Relaxed structures from a DFT study of interstitial C at the Si core of the basal 30° Shockley partial in SiC (P63mc)

They can include metastable forms and reference structures, such as a clean host or a free molecule. Learned potentials proposed many of the starting structures, and made any amorphous part.

The defect in the perfect supercell (C449Si448, charge -2), relaxed in r2SCAN:
897
Lattice="18.6574 -20.1532 -1.5388 18.6574 20.1532 1.5388 0 0 12.3107" pbc="T T T"
C 18.296 -17.406 -1.23
Si 21.307 -15.132 -0.032
C 15.954 -13.174 0.018
C 21.319 -13.235 -0.006
Si 14.199 -12.572 0.01
Si 19.525 -12.626 -0.019
Si 24.872 -12.602 -0.006
C 14.2 -10.681 0.007
C 19.546 -10.705 0.006
C 24.878 -10.703 -0.002
Si 10.66 -10.077 0.003
Si 15.991 -10.081 0.002
Si 21.316 -10.087 0
Si 26.651 -10.081 -0.003
C 10.66 -8.188 0.001
C 15.991 -8.186 0.003
C 21.323 -8.191 0.001
C 26.655 -8.19 -0.001
Si 7.109 -7.56 -0.001
Si 12.439 -7.557 0.002
Si 17.77 -7.562 0.001
Si 23.098 -7.563 0
Si 28.43 -7.559 0
C 7.111 -5.666 -0.004
C 12.439 -5.661 0
C 17.77 -5.662 0.001
C 23.101 -5.665 0.001
C 28.431 -5.664 0.001
Si 5.333 -5.041 -0.007
Si 10.663 -5.04 -0.002
Si 15.994 -5.042 0.001
Si 21.323 -5.043 0.001
Si 26.654 -5.041 0.001
Si 31.987 -5.038 0.001
C 5.336 -3.156 -0.01
C 10.664 -3.151 -0.005
C 15.994 -3.151 -0.001
C 21.324 -3.152 0.001
C 26.654 -3.152 0.003
C 31.986 -3.154 0.003
Si 3.555 -2.523 -0.013
Si 8.886 -2.52 -0.007
Si 14.217 -2.521 -0.002
Si 19.547 -2.522 0.001
Si 24.878 -2.521 0.002
Si 30.212 -2.517 0.005
C 3.559 -0.632 -0.017
C 8.889 -0.626 -0.01
C 14.218 -0.625 -0.004
C 19.546 -0.626 0
C 24.875 -0.626 0.003
C 30.209 -0.623 0.008
C 35.547 -0.624 0.017
Si 21.323 -0.003 0.001
Si 26.654 -0.002 0.005
Si 31.994 0.009 0.011
Si 15.93 -15.047 0.063
C 17.636 -15.583 0.214
Si 17.562 -17.47 0.298
Si 20.394 -17.622 1.504
C 20.41 -15.726 1.526
C 23.989 -13.229 1.533
Si 16.877 -12.584 1.549
Si 22.202 -12.605 1.529
C 11.542 -10.696 1.545
C 16.877 -10.687 1.548
C 22.212 -10.703 1.538
Si 13.322 -10.071 1.546
Si 18.661 -10.082 1.541
Si 23.985 -10.083 1.536
C 7.996 -8.19 1.538
C 13.324 -8.182 1.544
C 18.658 -8.186 1.542
C 23.989 -8.19 1.538
C 29.32 -8.19 1.538
Si 9.774 -7.558 1.539
Si 15.105 -7.558 1.541
Si 20.434 -7.561 1.539
Si 25.764 -7.561 1.538
C 9.775 -5.663 1.537
C 15.104 -5.661 1.54
C 20.436 -5.662 1.54
C 25.766 -5.664 1.54
C 31.097 -5.665 1.54
Si 7.997 -5.04 1.535
Si 13.328 -5.04 1.539
Si 18.658 -5.042 1.54
Si 23.989 -5.042 1.54
Si 29.321 -5.039 1.54
C 7.999 -3.153 1.532
C 13.329 -3.15 1.537
C 18.659 -3.151 1.539
C 23.989 -3.152 1.541
C 29.319 -3.152 1.542
Si 6.22 -2.52 1.528
Si 11.552 -2.52 1.534
Si 16.882 -2.521 1.538
Si 22.212 -2.522 1.54
Si 27.544 -2.52 1.542
Si 32.874 -2.516 1.543
C 0.888 -0.645 1.541
C 6.224 -0.628 1.525
C 11.554 -0.626 1.532
C 16.882 -0.626 1.537
C 22.211 -0.626 1.54
C 27.539 -0.626 1.544
Si 2.655 0 1.52
Si 7.997 -0.002 1.528
Si 13.329 -0.002 1.534
Si 18.659 -0.003 1.539
Si 23.988 -0.003 1.542
Si 29.32 0 1.546
C 2.66 1.879 1.522
C 8.004 1.886 1.528
C 13.331 1.887 1.534
C 18.658 1.886 1.538
C 23.985 1.886 1.543
C 29.31 1.888 1.55
Si 4.433 2.516 1.522
Si 9.776 2.517 1.531
Si 15.106 2.517 1.536
Si 20.434 2.517 1.54
Si 25.763 2.517 1.545
C 4.447 4.41 1.532
C 9.778 4.412 1.533
C 15.106 4.412 1.537
C 20.434 4.411 1.54
C 25.761 4.412 1.545
Si 7.996 5.034 1.53
Si 13.328 5.036 1.535
Si 18.658 5.035 1.538
Si 23.987 5.035 1.543
Si 29.317 5.037 1.549
C 7.998 6.925 1.533
C 13.329 6.924 1.536
C 18.657 6.923 1.538
C 23.985 6.923 1.541
C 29.312 6.928 1.547
Si 11.55 7.556 1.535
Si 16.881 7.556 1.537
Si 22.21 7.555 1.539
Si 27.54 7.556 1.544
C 16.881 9.449 1.537
C 22.21 9.448 1.538
C 11.551 9.45 1.536
C 27.538 9.451 1.541
Si 13.327 10.075 1.537
Si 18.657 10.073 1.537
Si 23.988 10.072 1.539
C 13.328 11.962 1.538
C 18.658 11.959 1.536
C 23.99 11.959 1.537
Si 15.105 12.596 1.537
Si 20.435 12.592 1.535
C 15.105 14.487 1.538
C 20.438 14.482 1.532
Si 18.66 15.113 1.533
C 18.665 16.995 1.528
Si 16.884 17.639 1.543
C 18.626 -18.27 1.611
C 15.043 -15.73 1.588
Si 18.634 -15.048 1.607
C 13.309 -13.215 1.552
C 18.664 -13.175 1.573
C 32.868 -0.629 1.551
Si 34.65 0.01 1.562
C 34.544 1.877 1.646
Si 31.093 2.52 1.554
C 31.087 4.417 1.554
Si 17.762 -17.628 3.127
C 17.758 -15.729 3.127
Si 15.98 -15.113 3.101
Si 21.312 -15.118 3.062
C 15.986 -13.219 3.091
C 21.325 -13.223 3.076
Si 14.212 -12.594 3.087
Si 19.551 -12.573 3.091
Si 24.874 -12.6 3.07
C 14.212 -10.695 3.084
C 19.552 -10.681 3.09
C 24.879 -10.702 3.075
Si 10.659 -10.077 3.082
Si 15.993 -10.075 3.084
Si 21.326 -10.076 3.079
Si 26.652 -10.08 3.075
C 10.66 -8.187 3.08
C 15.991 -8.183 3.082
C 21.326 -8.184 3.079
C 26.655 -8.19 3.077
Si 7.108 -7.559 3.076
Si 12.439 -7.556 3.081
Si 17.77 -7.558 3.08
Si 23.101 -7.559 3.077
Si 28.431 -7.559 3.077
C 7.109 -5.665 3.074
C 12.439 -5.661 3.079
C 17.77 -5.661 3.079
C 23.102 -5.662 3.079
C 28.431 -5.664 3.079
Si 5.331 -5.04 3.071
Si 10.663 -5.04 3.076
Si 15.993 -5.041 3.079
Si 21.324 -5.042 3.078
Si 26.654 -5.041 3.079
Si 31.986 -5.038 3.079
C 5.334 -3.155 3.068
C 10.664 -3.151 3.073
C 15.994 -3.15 3.077
C 21.324 -3.151 3.079
C 26.653 -3.152 3.081
C 31.983 -3.152 3.082
Si 3.554 -2.519 3.066
Si 8.886 -2.52 3.07
Si 14.217 -2.521 3.075
Si 19.547 -2.522 3.078
Si 24.877 -2.521 3.08
Si 30.207 -2.52 3.083
C 3.557 -0.63 3.061
C 8.89 -0.627 3.066
C 14.219 -0.625 3.073
C 19.546 -0.626 3.078
C 24.874 -0.626 3.081
C 30.198 -0.628 3.088
C 35.532 -0.63 3.092
Si 5.328 -0.002 3.062
Si 10.664 -0.002 3.07
Si 15.994 -0.003 3.075
Si 21.323 -0.003 3.079
Si 26.653 -0.002 3.083
Si 31.977 0.002 3.09
Si 37.303 0.009 3.071
C 5.335 1.884 3.06
C 10.668 1.886 3.069
C 15.995 1.886 3.075
C 21.322 1.886 3.079
C 26.647 1.886 3.085
C 31.927 1.886 3.119
Si 7.107 2.517 3.064
Si 12.441 2.518 3.072
Si 17.77 2.517 3.077
Si 23.099 2.517 3.081
Si 28.425 2.518 3.089
Si 33.686 2.524 3.14
C 7.112 4.412 3.069
C 12.443 4.412 3.073
C 17.77 4.412 3.077
C 23.097 4.411 3.081
C 28.422 4.414 3.088
Si 5.327 5.032 3.065
Si 10.663 5.036 3.071
Si 15.993 5.036 3.075
Si 21.322 5.035 3.079
Si 26.65 5.036 3.085
Si 31.953 5.045 3.107
C 10.664 6.925 3.073
C 15.993 6.924 3.075
C 21.321 6.923 3.078
C 26.648 6.925 3.083
Si 8.884 7.555 3.072
Si 14.216 7.556 3.075
Si 19.546 7.555 3.077
Si 24.875 7.555 3.08
Si 30.199 7.561 3.088
C 14.216 9.45 3.075
C 19.546 9.448 3.076
C 24.875 9.449 3.078
C 8.886 9.451 3.075
Si 10.661 10.074 3.075
Si 15.992 10.075 3.076
Si 21.323 10.073 3.076
Si 26.652 10.075 3.079
C 15.993 11.961 3.076
C 21.324 11.959 3.075
Si 12.439 12.595 3.077
Si 17.77 12.594 3.075
Si 23.101 12.593 3.075
C 17.77 14.484 3.073
C 23.103 14.485 3.072
Si 15.994 15.115 3.077
Si 21.325 15.111 3.07
C 15.993 16.997 3.08
C 21.328 16.993 3.068
Si 19.548 17.628 3.077
C 18.66 -18.268 4.618
Si 20.434 -17.637 4.597
C 15.088 -15.734 4.64
C 20.436 -15.738 4.607
Si 18.655 -15.108 4.634
C 13.32 -13.224 4.628
C 18.663 -13.213 4.627
C 23.993 -13.228 4.609
Si 16.883 -12.595 4.628
Si 22.212 -12.599 4.613
C 11.547 -10.7 4.621
C 16.881 -10.695 4.623
C 22.216 -10.699 4.616
Si 13.328 -10.078 4.623
Si 18.66 -10.072 4.624
Si 23.988 -10.08 4.614
C 7.996 -8.19 4.616
C 13.326 -8.187 4.62
C 18.657 -8.181 4.621
C 23.99 -8.188 4.616
C 29.32 -8.19 4.616
Si 9.773 -7.558 4.618
Si 15.105 -7.558 4.621
Si 20.435 -7.559 4.618
Si 25.765 -7.56 4.616
C 9.774 -5.664 4.615
C 15.104 -5.661 4.618
C 20.436 -5.661 4.618
C 25.766 -5.664 4.618
C 31.096 -5.665 4.618
Si 7.997 -5.04 4.612
Si 13.329 -5.04 4.617
Si 18.658 -5.042 4.618
Si 23.989 -5.041 4.618
Si 29.32 -5.039 4.619
C 8 -3.153 4.609
C 13.33 -3.15 4.614
C 18.659 -3.151 4.617
C 23.989 -3.152 4.619
C 29.318 -3.152 4.622
Si 6.221 -2.52 4.606
Si 11.553 -2.521 4.611
Si 16.882 -2.521 4.616
Si 22.212 -2.522 4.618
Si 27.542 -2.521 4.621
Si 32.874 -2.516 4.621
C 0.889 -0.63 4.605
C 6.226 -0.628 4.6
C 11.556 -0.626 4.608
C 16.882 -0.625 4.615
C 22.21 -0.626 4.619
C 27.536 -0.627 4.624
C 32.868 -0.623 4.627
Si 2.662 0.004 4.596
Si 7.999 -0.002 4.604
Si 13.33 -0.002 4.611
Si 18.659 -0.003 4.616
Si 23.988 -0.003 4.62
Si 29.314 -0.001 4.627
Si 34.648 0.01 4.629
C 2.657 1.891 4.586
C 8.004 1.886 4.601
C 13.333 1.887 4.611
C 18.658 1.886 4.616
C 23.984 1.886 4.621
C 29.294 1.886 4.637
Si 4.433 2.516 4.594
Si 9.777 2.517 4.606
Si 15.107 2.517 4.613
Si 20.434 2.517 4.618
Si 25.762 2.517 4.624
Si 31.065 2.521 4.647
C 4.441 4.413 4.604
C 9.779 4.412 4.609
C 15.107 4.412 4.614
C 20.434 4.411 4.618
C 25.759 4.412 4.624
C 31.066 4.417 4.644
Si 7.997 5.035 4.606
Si 13.329 5.036 4.612
Si 18.658 5.035 4.616
Si 23.986 5.035 4.621
Si 29.304 5.039 4.634
C 7.999 6.925 4.61
C 13.329 6.925 4.613
C 18.657 6.923 4.615
C 23.985 6.924 4.619
C 29.308 6.929 4.627
Si 11.55 7.556 4.612
Si 16.881 7.556 4.615
Si 22.21 7.555 4.617
Si 27.537 7.557 4.623
C 16.881 9.449 4.615
C 22.21 9.448 4.616
C 11.551 9.451 4.614
C 27.537 9.452 4.62
Si 13.327 10.075 4.614
Si 18.657 10.074 4.615
Si 23.987 10.074 4.616
C 13.327 11.962 4.616
C 18.658 11.96 4.614
C 23.989 11.961 4.614
Si 15.104 12.595 4.615
Si 20.435 12.593 4.613
C 15.104 14.487 4.616
C 20.435 14.484 4.61
Si 18.657 15.111 4.613
C 18.656 16.991 4.613
Si 16.881 17.635 4.619
C 34.628 1.897 4.653
Si 17.781 -17.629 6.141
C 17.768 -15.732 6.147
Si 21.325 -15.12 6.147
C 21.329 -13.224 6.15
Si 24.876 -12.598 6.149
Si 5.332 -5.04 6.149
C 5.335 -3.155 6.145
Si 3.555 -2.519 6.142
Si 8.888 -2.521 6.147
C 3.561 -0.629 6.133
C 8.894 -0.628 6.141
Si 0.007 0.003 6.149
Si 5.334 -0.002 6.137
Si 10.666 -0.002 6.146
C 5.34 1.886 6.13
C 10.672 1.886 6.143
Si 7.112 2.517 6.138
Si 12.444 2.518 6.148
C 7.114 4.412 6.144
Si 5.33 5.034 6.142
Si 10.665 5.036 6.147
C 10.665 6.925 6.15
Si 8.885 7.556 6.149
C 23.101 14.486 6.149
Si 21.323 15.113 6.148
C 21.325 16.997 6.145
Si 19.546 17.636 6.147
Si 15.994 -15.119 6.174
C 15.991 -13.224 6.166
Si 14.218 -12.598 6.167
Si 19.55 -12.588 6.164
C 14.214 -10.699 6.161
C 19.551 -10.69 6.158
C 24.88 -10.701 6.152
Si 10.662 -10.079 6.159
Si 15.995 -10.08 6.164
Si 21.325 -10.078 6.156
Si 26.653 -10.08 6.153
C 10.661 -8.189 6.157
C 15.992 -8.187 6.159
C 21.325 -8.186 6.156
C 26.655 -8.19 6.155
Si 7.108 -7.559 6.154
Si 12.44 -7.559 6.158
Si 17.77 -7.56 6.161
Si 23.1 -7.56 6.156
Si 28.431 -7.559 6.155
C 7.11 -5.666 6.151
C 12.44 -5.663 6.155
C 17.77 -5.662 6.158
C 23.101 -5.663 6.157
C 28.431 -5.664 6.158
Si 10.663 -5.04 6.153
Si 15.993 -5.041 6.157
Si 21.323 -5.042 6.157
Si 26.654 -5.041 6.158
Si 31.986 -5.037 6.157
C 10.666 -3.152 6.15
C 15.994 -3.15 6.155
C 21.324 -3.152 6.157
C 26.653 -3.152 6.16
C 31.984 -3.151 6.16
Si 14.217 -2.521 6.153
Si 19.547 -2.522 6.156
Si 24.877 -2.522 6.159
Si 30.209 -2.518 6.161
C 14.218 -0.625 6.151
C 19.546 -0.626 6.156
C 24.874 -0.627 6.16
C 30.204 -0.625 6.164
C 35.54 -0.624 6.162
Si 15.994 -0.003 6.153
Si 21.323 -0.003 6.157
Si 26.651 -0.003 6.163
Si 31.984 0.004 6.168
C 15.995 1.886 6.153
C 21.321 1.886 6.157
C 26.642 1.886 6.167
C 31.969 1.89 6.177
Si 17.77 2.517 6.155
Si 23.098 2.516 6.16
Si 28.419 2.518 6.173
Si 33.751 2.524 6.186
C 12.444 4.413 6.15
C 17.77 4.412 6.155
C 23.097 4.411 6.16
C 28.415 4.414 6.171
Si 15.993 5.036 6.153
Si 21.322 5.035 6.157
Si 26.647 5.036 6.165
Si 31.976 5.038 6.174
C 15.993 6.924 6.153
C 21.321 6.923 6.156
C 26.647 6.926 6.162
Si 14.215 7.556 6.152
Si 19.545 7.555 6.154
Si 24.874 7.556 6.159
Si 30.205 7.557 6.164
C 14.216 9.45 6.153
C 19.546 9.448 6.153
C 24.874 9.45 6.156
C 8.887 9.451 6.152
Si 10.661 10.075 6.153
Si 15.992 10.074 6.154
Si 21.323 10.073 6.154
Si 26.652 10.075 6.157
C 15.992 11.96 6.154
C 21.323 11.96 6.152
Si 12.439 12.595 6.155
Si 17.769 12.593 6.153
Si 23.1 12.594 6.152
C 17.768 14.483 6.152
Si 15.993 15.115 6.155
C 15.991 17 6.158
C 18.666 -18.262 7.616
Si 20.444 -17.641 7.665
C 15.093 -15.741 7.708
C 20.444 -15.737 7.676
Si 18.66 -15.097 7.679
C 13.324 -13.226 7.705
C 18.667 -13.209 7.69
C 23.993 -13.226 7.685
Si 16.887 -12.601 7.708
Si 22.206 -12.6 7.694
C 11.548 -10.701 7.698
C 16.881 -10.699 7.701
C 22.214 -10.701 7.693
Si 13.329 -10.08 7.701
Si 18.662 -10.088 7.705
Si 23.986 -10.082 7.693
C 7.996 -8.191 7.693
C 13.326 -8.188 7.697
C 18.658 -8.19 7.698
C 23.99 -8.19 7.694
C 29.32 -8.19 7.694
Si 9.774 -7.559 7.694
Si 15.106 -7.561 7.698
Si 20.434 -7.563 7.697
Si 25.765 -7.56 7.694
C 9.775 -5.664 7.692
C 15.104 -5.662 7.695
C 20.435 -5.664 7.696
C 25.766 -5.664 7.696
C 31.097 -5.664 7.696
Si 7.999 -5.041 7.689
Si 13.329 -5.04 7.694
Si 18.658 -5.043 7.696
Si 23.989 -5.042 7.696
Si 29.32 -5.039 7.697
C 8.002 -3.154 7.685
C 13.329 -3.151 7.692
C 18.659 -3.151 7.695
C 23.988 -3.152 7.697
C 29.319 -3.151 7.699
Si 6.224 -2.522 7.681
Si 11.552 -2.52 7.689
Si 16.882 -2.522 7.694
Si 22.212 -2.522 7.696
Si 27.544 -2.52 7.699
Si 32.877 -2.515 7.699
C 0.899 -0.635 7.676
C 6.234 -0.63 7.672
C 11.554 -0.626 7.687
C 16.882 -0.626 7.693
C 22.21 -0.627 7.696
C 27.54 -0.626 7.701
C 32.875 -0.623 7.704
Si 2.673 -0.002 7.674
Si 8.004 -0.002 7.678
Si 13.329 -0.002 7.689
Si 18.658 -0.003 7.694
Si 23.987 -0.003 7.699
Si 29.32 0 7.705
Si 34.66 0.008 7.708
C 2.684 1.883 7.661
C 8.018 1.886 7.671
C 13.332 1.887 7.689
C 18.658 1.886 7.694
C 23.983 1.886 7.7
C 29.312 1.888 7.709
C 34.649 1.893 7.71
Si 4.454 2.514 7.672
Si 9.784 2.518 7.68
Si 15.106 2.517 7.691
Si 20.434 2.517 7.696
Si 25.761 2.517 7.704
Si 31.094 2.52 7.717
C 4.453 4.412 7.68
C 9.783 4.413 7.684
C 15.107 4.412 7.692
C 20.433 4.411 7.696
C 25.758 4.412 7.704
C 31.084 4.415 7.712
Si 8.002 5.036 7.682
Si 13.329 5.036 7.69
Si 18.658 5.035 7.694
Si 23.985 5.035 7.699
Si 29.315 5.036 7.707
C 8.001 6.926 7.687
C 13.329 6.924 7.691
C 18.657 6.923 7.693
C 23.984 6.923 7.697
C 29.313 6.927 7.703
Si 11.55 7.556 7.69
Si 16.88 7.555 7.692
Si 22.21 7.555 7.695
Si 27.541 7.556 7.7
C 16.88 9.448 7.692
C 22.21 9.448 7.693
C 11.551 9.451 7.692
C 27.54 9.451 7.696
Si 13.326 10.075 7.692
Si 18.657 10.073 7.692
Si 23.987 10.074 7.694
C 13.327 11.962 7.693
C 18.658 11.958 7.691
C 23.988 11.961 7.692
Si 15.104 12.595 7.693
Si 20.435 12.593 7.69
C 15.104 14.487 7.694
C 20.435 14.484 7.687
Si 18.657 15.113 7.688
C 18.658 16.996 7.686
Si 16.883 17.639 7.695
C 17.757 -15.718 9.134
Si 17.794 -17.63 9.227
Si 16.017 -15.118 9.237
Si 21.331 -15.121 9.221
C 15.99 -13.223 9.243
C 21.326 -13.228 9.226
Si 14.223 -12.599 9.245
Si 24.873 -12.601 9.228
C 14.212 -10.698 9.24
C 19.546 -10.712 9.24
C 24.878 -10.703 9.231
Si 10.661 -10.079 9.236
Si 15.996 -10.085 9.244
Si 21.316 -10.09 9.235
Si 26.651 -10.081 9.231
C 10.661 -8.189 9.234
C 15.992 -8.188 9.236
C 21.323 -8.192 9.234
C 26.655 -8.19 9.233
Si 7.109 -7.561 9.231
Si 12.439 -7.557 9.234
Si 17.77 -7.563 9.237
Si 23.097 -7.563 9.234
Si 28.43 -7.559 9.233
C 7.112 -5.668 9.228
C 12.439 -5.662 9.232
C 17.77 -5.663 9.235
C 23.1 -5.665 9.234
C 28.431 -5.664 9.235
Si 5.335 -5.043 9.226
Si 10.663 -5.04 9.231
Si 15.994 -5.042 9.234
Si 21.323 -5.043 9.235
Si 26.654 -5.041 9.235
Si 31.987 -5.037 9.234
C 5.341 -3.159 9.221
C 10.665 -3.151 9.228
C 15.994 -3.151 9.232
C 21.323 -3.152 9.235
C 26.654 -3.152 9.237
C 31.986 -3.151 9.237
Si 3.564 -2.527 9.216
Si 8.887 -2.52 9.225
Si 14.217 -2.521 9.231
Si 19.547 -2.522 9.234
Si 24.878 -2.521 9.236
Si 30.212 -2.517 9.238
C 3.58 -0.642 9.201
C 8.891 -0.626 9.222
C 14.218 -0.625 9.229
C 19.546 -0.626 9.233
C 24.875 -0.626 9.237
C 30.209 -0.625 9.241
C 35.55 -0.627 9.239
Si 0.017 0.014 9.22
Si 5.345 -0.002 9.208
Si 10.664 -0.002 9.225
Si 15.993 -0.003 9.231
Si 21.323 -0.003 9.235
Si 26.654 -0.002 9.24
Si 31.993 0.003 9.248
C 5.382 1.883 9.19
C 10.669 1.887 9.224
C 15.994 1.886 9.231
C 21.321 1.886 9.235
C 26.65 1.887 9.242
Si 7.132 2.518 9.207
Si 12.442 2.518 9.227
Si 17.77 2.517 9.233
Si 23.098 2.517 9.238
Si 28.431 2.518 9.247
C 7.125 4.413 9.218
C 12.443 4.412 9.229
C 17.77 4.411 9.233
C 23.096 4.411 9.238
C 28.425 4.413 9.246
Si 5.341 5.035 9.218
Si 10.664 5.036 9.226
Si 15.993 5.036 9.231
Si 21.322 5.035 9.235
Si 26.652 5.035 9.241
Si 31.987 5.034 9.248
C 10.664 6.925 9.228
C 15.993 6.924 9.231
C 21.321 6.923 9.234
C 26.649 6.924 9.238
Si 8.884 7.555 9.228
Si 14.215 7.556 9.23
Si 19.545 7.555 9.232
Si 24.875 7.555 9.235
Si 30.209 7.555 9.241
C 14.215 9.449 9.231
C 19.545 9.448 9.231
C 24.875 9.449 9.233
C 8.886 9.451 9.23
Si 10.661 10.074 9.231
Si 15.992 10.074 9.231
Si 21.323 10.073 9.231
Si 26.653 10.073 9.234
C 15.992 11.96 9.231
C 21.324 11.958 9.229
Si 12.439 12.596 9.233
Si 17.769 12.591 9.229
Si 23.101 12.592 9.23
C 17.768 14.479 9.225
C 23.103 14.484 9.227
Si 15.994 15.116 9.232
Si 21.324 15.11 9.226
C 15.995 17.001 9.234
C 21.328 16.992 9.22
Si 19.55 17.632 9.223
Si 19.525 -12.637 9.273
C 31.985 1.888 9.251
Si 33.776 2.516 9.262
C 18.957 -18.509 10.368
Si 20.534 -17.686 10.672
C 20.504 -15.783 10.733
C 0.935 -0.703 10.708
Si 2.688 -0.008 10.735
C 2.784 1.868 10.677
Si 4.496 2.516 10.72
C 4.47 4.412 10.746
C 15.116 -15.723 10.799
Si 18.599 -15.525 10.838
C 18.649 -13.282 10.791
C 13.32 -13.222 10.782
C 23.99 -13.23 10.766
Si 16.907 -12.625 10.786
Si 22.202 -12.609 10.768
C 11.545 -10.699 10.776
C 16.878 -10.704 10.779
C 22.212 -10.706 10.772
Si 13.324 -10.073 10.775
Si 18.657 -10.093 10.777
Si 23.983 -10.084 10.77
C 7.996 -8.191 10.771
C 13.324 -8.183 10.773
C 18.657 -8.191 10.775
C 23.989 -8.191 10.772
C 29.32 -8.19 10.771
Si 9.774 -7.559 10.772
Si 15.105 -7.559 10.774
Si 20.433 -7.565 10.773
Si 25.764 -7.561 10.772
C 9.775 -5.664 10.77
C 15.104 -5.662 10.773
C 20.435 -5.665 10.773
C 25.766 -5.665 10.773
C 31.097 -5.665 10.773
Si 7.998 -5.04 10.767
Si 13.328 -5.04 10.771
Si 18.658 -5.043 10.773
Si 23.988 -5.043 10.773
Si 29.321 -5.039 10.774
C 8.001 -3.153 10.764
C 13.329 -3.15 10.77
C 18.659 -3.152 10.773
C 23.988 -3.152 10.774
C 29.32 -3.151 10.776
Si 6.222 -2.52 10.761
Si 11.552 -2.52 10.767
Si 16.882 -2.522 10.771
Si 22.212 -2.522 10.774
Si 27.545 -2.52 10.776
Si 32.879 -2.514 10.777
C 6.227 -0.628 10.756
C 11.554 -0.625 10.765
C 16.882 -0.626 10.77
C 22.211 -0.626 10.774
C 27.542 -0.625 10.778
C 32.879 -0.626 10.783
Si 7.999 -0.001 10.76
Si 13.329 -0.002 10.767
Si 18.658 -0.003 10.772
Si 23.988 -0.003 10.775
Si 29.323 0.001 10.781
Si 34.67 0.009 10.785
C 8.008 1.887 10.759
C 13.331 1.887 10.767
C 18.658 1.886 10.772
C 23.985 1.886 10.776
C 29.319 1.889 10.784
C 34.66 1.877 10.794
Si 9.778 2.518 10.764
Si 15.105 2.517 10.769
Si 20.434 2.517 10.774
Si 25.764 2.517 10.779
Si 31.107 2.519 10.794
C 9.78 4.413 10.765
C 15.106 4.412 10.77
C 20.433 4.411 10.774
C 25.761 4.412 10.779
C 31.093 4.415 10.788
Si 7.999 5.035 10.763
Si 13.328 5.036 10.768
Si 18.657 5.035 10.772
Si 23.987 5.035 10.776
Si 29.322 5.035 10.784
C 7.999 6.925 10.766
C 13.328 6.924 10.769
C 18.657 6.923 10.771
C 23.985 6.923 10.774
C 29.314 6.926 10.779
Si 11.55 7.556 10.768
Si 16.88 7.555 10.77
Si 22.21 7.555 10.772
Si 27.542 7.555 10.776
C 16.88 9.448 10.77
C 22.21 9.448 10.771
C 11.551 9.45 10.769
C 27.539 9.451 10.774
Si 13.327 10.075 10.77
Si 18.657 10.073 10.77
Si 23.988 10.072 10.771
C 13.328 11.962 10.771
C 18.658 11.958 10.769
C 23.99 11.959 10.769
Si 15.105 12.595 10.771
Si 20.436 12.591 10.768
C 15.105 14.488 10.771
C 20.437 14.479 10.764
Si 18.658 15.104 10.762
C 18.659 16.977 10.754
Si 16.89 17.637 10.773
Si 5.33 0.001 12.295
Si 10.663 -0.002 12.303
Si 15.994 -0.003 12.309
C 5.345 1.887 12.293
C 10.668 1.887 12.303
C 15.994 1.886 12.308
C 21.322 1.886 12.312
C 26.649 1.887 12.317
C 31.994 1.896 12.331
Si 7.112 2.517 12.3
Si 12.441 2.518 12.306
Si 17.77 2.517 12.31
Si 23.099 2.517 12.314
Si 28.43 2.518 12.321
C 7.116 4.412 12.302
C 12.442 4.412 12.307
C 17.77 4.411 12.31
C 23.097 4.411 12.314
C 28.425 4.413 12.321
Si 5.328 5.03 12.298
Si 10.663 5.036 12.305
Si 15.993 5.036 12.309
Si 21.322 5.035 12.312
Si 26.653 5.036 12.317
Si 31.995 5.036 12.326
C 10.664 6.925 12.306
C 15.993 6.924 12.309
C 21.321 6.923 12.311
C 26.649 6.925 12.315
Si 8.883 7.554 12.306
Si 14.215 7.556 12.308
Si 19.545 7.555 12.31
Si 24.876 7.555 12.313
Si 30.207 7.556 12.317
C 14.216 9.45 12.309
C 19.546 9.448 12.309
C 24.875 9.449 12.311
C 8.886 9.45 12.308
Si 10.661 10.074 12.308
Si 15.992 10.074 12.309
Si 21.323 10.072 12.309
Si 26.653 10.074 12.312
C 15.993 11.961 12.309
C 21.324 11.958 12.307
Si 12.439 12.595 12.31
Si 17.77 12.593 12.308
Si 23.103 12.589 12.307
C 17.771 14.483 12.306
C 23.108 14.478 12.304
Si 15.996 15.117 12.31
Si 21.332 15.102 12.303
C 15.997 17 12.312
C 21.342 16.976 12.296
Si 19.567 17.6 12.278
Si 33.807 2.532 12.35
Si 18.713 20.071 13.783
